Relaxed structures: P3121 Te(10-10) on I4/mmm Th2N2Te(103)

4 cells of Te(10-10) on 3 of Th2N2Te(103), with [2-42-3] along [3-3-1]; the film is strained by +3.3% and +0.5% in the plane and −2.6% along its normal. The learned potential PET-MAD placed the film on the substrate, for up to three pairs of terminations. DFT then relaxed up to 6 Å on each side of the interface, with the rest of the substrate held and the rest of the film rigid, and the same atoms of each slab alone.

The interface (N42Te93Th42), relaxed in r2SCAN+rVV10:
177
Lattice="-6.1443 -8.9757 0 6.1443 -8.9757 0 0 0 56" pbc="T T F"
N -2.051 -13.966 6.877
N 2.045 -13.966 6.877
N -0.003 -4.99 6.877
Th -0.006 -13.211 7.567
Te -2.043 -10.11 7.628
Te 2.053 -10.11 7.628
Th -4.105 -7.243 7.619
Th -0.009 -7.243 7.619
Th 4.087 -7.243 7.619
Th -2.054 -4.236 7.567
Th 2.042 -4.236 7.567
Te 0.005 -1.134 7.628
N -0.003 -15.368 8.336
N -2.052 -6.393 8.336
N 2.045 -6.393 8.336
N -4.096 -7.728 9.83
N 0 -7.728 9.83
N 4.096 -7.728 9.83
Te -2.038 -12.939 10.525
Te 2.058 -12.939 10.525
Th -4.101 -9.995 10.516
Th -0.005 -9.995 10.516
Th 4.092 -9.995 10.516
Te 0.01 -3.963 10.525
Th -0.006 -15.912 10.639
Th -2.054 -6.936 10.639
Th 2.042 -6.936 10.639
N -2.049 -9.129 11.314
N 2.047 -9.129 11.314
N -0.001 -0.153 11.314
N -4.096 -10.522 12.782
N 0 -10.522 12.782
N 4.096 -10.522 12.782
Th 0 -12.755 13.494
Te -4.096 -6.735 13.529
Te 0 -6.735 13.529
Te 4.096 -6.735 13.529
Th -2.048 -3.78 13.494
Th 2.048 -3.78 13.494
Th -2.048 -9.691 13.563
Th 2.048 -9.691 13.563
Th 0 -0.715 13.563
N -2.048 -11.924 14.275
N 2.048 -11.924 14.275
N 0 -2.948 14.275
N 0 -13.326 15.768
N -2.048 -4.35 15.768
N 2.048 -4.35 15.768
Th 0 -15.559 16.48
Th -2.048 -12.495 16.549
Th 2.048 -12.495 16.549
Te -4.096 -9.539 16.515
Te 0 -9.539 16.515
Te 4.096 -9.539 16.515
Th -2.048 -6.584 16.48
Th 2.048 -6.584 16.48
Th 0 -3.519 16.549
N -2.048 -14.728 17.261
N 2.048 -14.728 17.261
N 0 -5.752 17.261
N 0 -16.13 18.754
N -2.048 -7.154 18.754
N 2.048 -7.154 18.754
Te 0 -12.343 19.501
Th -2.048 -9.388 19.466
Th 2.048 -9.388 19.466
Th -4.096 -6.323 19.535
Th 0 -6.323 19.535
Th 4.096 -6.323 19.535
Te -2.048 -3.368 19.501
Te 2.048 -3.368 19.501
Th 0 -0.412 19.466
N -4.096 -8.556 20.247
N 0 -8.556 20.247
N 4.096 -8.556 20.247
N -2.045 -9.957 21.725
N 2.043 -9.968 21.723
N -0.006 -0.974 21.724
Th -0.006 -3.204 22.435
Te -0.004 -15.119 22.499
Th -2.05 -12.181 22.459
Th 2.041 -12.196 22.48
Th -4.098 -9.112 22.525
Th 0.005 -9.124 22.521
Th 4.084 -9.114 22.521
Te 2.047 -6.158 22.512
Te -2.041 -6.142 22.501
N -0.001 -11.362 23.24
N -4.106 -11.347 23.202
N 4.091 -11.349 23.213
N -2.059 -12.726 24.726
N -0.016 -3.752 24.709
N 2.043 -12.74 24.76
Te -0.045 -17.812 25.344
Te -2.006 -8.975 25.326
Te 1.994 -8.997 25.422
Th -2.084 -14.901 25.502
Th -4.112 -11.893 25.492
Th -0.01 -11.894 25.527
Th 4.119 -11.831 25.494
Th 0.001 -5.924 25.504
Th 1.99 -14.871 25.636
N -0.057 -14.114 26.133
N 2.001 -5.166 26.103
N -2.013 -5.115 26.169
Te 0.285 -1.671 28.038
Te 3.068 -13.293 28.193
Te -2.902 -8.284 28.338
Te 3.705 -8.007 28.322
Te -2.437 -12.789 28.425
Te -0.717 -6.463 29.015
Te -0.48 -10.866 29.187
Te -0.46 -15.322 29.577
Te 1.365 -3.536 29.915
Te 1.435 -8.053 30.008
Te 1.391 -12.548 30.421
Te -4.685 -8.115 30.572
Te -2.748 -10.44 32.125
Te 3.346 -10.426 32.099
Te -2.78 -5.95 32.105
Te 3.395 -5.927 32.112
Te -0.728 -13.169 33.109
Te -0.729 -8.681 33.109
Te 5.416 -8.681 33.109
Te -0.729 -4.193 33.109
Te 1.331 -14.883 34.109
Te -4.813 -10.395 34.109
Te 1.331 -10.395 34.109
Te 1.331 -5.908 34.109
Te -2.77 -12.659 35.869
Te 3.374 -12.659 35.869
Te -2.77 -8.171 35.869
Te 3.374 -8.171 35.869
Te -0.729 -15.412 36.875
Te -0.729 -10.925 36.875
Te -0.729 -6.437 36.875
Te -0.729 -1.949 36.875
Te 1.331 -12.639 37.875
Te -4.813 -8.152 37.875
Te 1.331 -8.152 37.875
Te 1.331 -3.664 37.875
Te -2.77 -10.415 39.636
Te 3.374 -10.415 39.636
Te -2.77 -5.927 39.636
Te 3.374 -5.927 39.636
Te -0.728 -13.169 40.641
Te -0.729 -8.681 40.641
Te 5.416 -8.681 40.641
Te -0.729 -4.193 40.641
Te 1.331 -14.883 41.641
Te -4.813 -10.395 41.641
Te 1.331 -10.395 41.641
Te 1.331 -5.908 41.641
Te -2.77 -12.659 43.402
Te 3.374 -12.659 43.402
Te -2.77 -8.171 43.402
Te 3.374 -8.171 43.402
Te -0.729 -15.412 44.407
Te -0.729 -10.925 44.407
Te -0.729 -6.437 44.407
Te -0.729 -1.949 44.407
Te 1.32 -12.653 45.379
Te -4.824 -8.165 45.379
Te 1.32 -8.165 45.379
Te 1.32 -3.678 45.379
Te -2.76 -10.423 47.213
Te 3.384 -10.423 47.213
Te -2.76 -5.935 47.213
Te 3.384 -5.935 47.213
Te -0.73 -13.182 48.292
Te -0.73 -8.694 48.292
Te 5.415 -8.694 48.292
Te -0.73 -4.206 48.292
Te 1.326 -14.843 49.167
Te -4.818 -10.355 49.167
Te 1.326 -10.355 49.167
Te 1.326 -5.868 49.167

The strained slab of P3121 Te(10-10) alone (Te72), relaxed in r2SCAN+rVV10:
72
Lattice="-6.1443 -8.9757 0 6.1443 -8.9757 0 0 0 34.56" pbc="T T F"
Te -2.785 -12.497 6.898
Te 3.359 -12.498 6.897
Te -2.785 -8.01 6.898
Te 3.359 -8.011 6.898
Te -0.737 -15.316 7.807
Te -0.736 -10.827 7.807
Te -0.737 -6.34 7.807
Te -0.737 -1.853 7.807
Te 1.318 -12.566 8.837
Te -4.827 -8.078 8.839
Te 1.317 -8.077 8.838
Te 1.317 -3.589 8.839
Te -2.769 -10.336 10.64
Te 3.375 -10.336 10.639
Te -2.769 -5.849 10.64
Te 3.375 -5.849 10.639
Te -0.732 -13.092 11.63
Te -0.732 -8.605 11.63
Te 5.412 -8.605 11.63
Te -0.732 -4.117 11.63
Te 1.327 -14.807 12.63
Te -4.817 -10.319 12.63
Te 1.327 -10.319 12.63
Te 1.327 -5.832 12.63
Te -2.774 -12.583 14.39
Te 3.371 -12.583 14.39
Te -2.774 -8.095 14.39
Te 3.37 -8.095 14.39
Te -0.732 -15.336 15.396
Te -0.732 -10.848 15.396
Te -0.732 -6.361 15.396
Te -0.732 -1.873 15.396
Te 1.327 -12.563 16.396
Te -4.817 -8.075 16.396
Te 1.327 -8.075 16.396
Te 1.327 -3.588 16.396
Te -2.774 -10.339 18.157
Te 3.371 -10.339 18.157
Te -2.774 -5.851 18.157
Te 3.37 -5.851 18.157
Te -0.732 -13.092 19.162
Te -0.732 -8.605 19.162
Te 5.412 -8.605 19.162
Te -0.732 -4.117 19.162
Te 1.327 -14.807 20.162
Te -4.817 -10.319 20.162
Te 1.327 -10.319 20.162
Te 1.327 -5.832 20.162
Te -2.774 -12.583 21.923
Te 3.371 -12.583 21.923
Te -2.774 -8.095 21.923
Te 3.37 -8.095 21.923
Te -0.732 -15.336 22.928
Te -0.732 -10.848 22.928
Te -0.732 -6.361 22.928
Te -0.732 -1.873 22.928
Te 1.317 -12.577 23.9
Te -4.828 -8.089 23.9
Te 1.317 -8.089 23.9
Te 1.317 -3.601 23.9
Te -2.764 -10.347 25.734
Te 3.381 -10.347 25.734
Te -2.764 -5.859 25.734
Te 3.381 -5.859 25.734
Te -0.733 -13.106 26.813
Te -0.733 -8.618 26.813
Te 5.411 -8.618 26.813
Te -0.733 -4.13 26.813
Te 1.322 -14.767 27.688
Te -4.822 -10.279 27.688
Te 1.322 -10.279 27.688
Te 1.323 -5.792 27.688
